Relaxed crystal structures

NdNi4Ga6 (P-6m2), relaxed in r2SCAN:
{"group": "P-6m2", "cell": {"a": 6.891, "c": 3.948}, "sites": [["Nd", "1a", 0, 0, 0], ["Ni", "1c", "1/3", "2/3", 0], ["Ni", "3k", 0.7889, 0.2111, 0.5], ["Ga", "3j", 0.5346, 0.4654, 0], ["Ga", "3k", 0.1994, 0.8006, 0.5]]}

HoNi5Ga7 (Imm2), relaxed in r2SCAN:
{"group": "Imm2", "cell": {"a": 5.01, "b": 8.557, "c": 8.335}, "sites": [["Ho", "2a", 0, 0, 0], ["Ni", "2b", 0, 0.5, 0.2725], ["Ni", "8e", 0.2472, 0.2596, 0.7529], ["Ga", "2a", 0, 0, 0.3547], ["Ga", "2a", 0, 0, 0.6624], ["Ga", "2b", 0, 0.5, 0.7367], ["Ga", "4d", 0, 0.2985, 0.4923], ["Ga", "4d", 0, 0.3433, 0.0205]]}

LiNi6Ga6 (Immm), relaxed in r2SCAN:
{"group": "Immm", "cell": {"a": 4.903, "b": 8.086, "c": 8.49}, "sites": [["Li", "2a", 0, 0, 0], ["Ni", "4h", 0, 0.2532, 0.5], ["Ni", "8k", 0.25, 0.25, 0.25], ["Ga", "4g", 0, 0.3057, 0], ["Ga", "4i", 0, 0, 0.3359], ["Ga", "4j", 0.5, 0, 0.1696]]}

LiNi6Ga6 (P6/mmm), relaxed in r2SCAN:
{"group": "P6/mmm", "cell": {"a": 4.904, "c": 8.092}, "sites": [["Li", "1a", 0, 0, 0], ["Ni", "6i", 0.5, 0, 0.2494], ["Ga", "2c", "1/3", "2/3", 0], ["Ga", "2d", "1/3", "2/3", 0.5], ["Ga", "2e", 0, 0, 0.3027]]}

LiNi3Ga4 (R-3m), relaxed in r2SCAN:
{"group": "R-3m", "cell": {"a": 4.103, "c": 20.056}, "sites": [["Li", "3a", 0, 0, 0], ["Ni", "3b", 0, 0, 0.5], ["Ni", "6c", 0, 0, 0.2523], ["Ga", "6c", 0, 0, 0.1273], ["Ga", "6c", 0, 0, 0.3765]]}

LiNi3Ga4 (Im-3m), relaxed in r2SCAN:
{"group": "Im-3m", "cell": {"a": 5.792}, "sites": [["Li", "2a", 0, 0, 0], ["Ni", "6b", 0, 0.5, 0.5], ["Ga", "8c", 0.25, 0.25, 0.25]]}
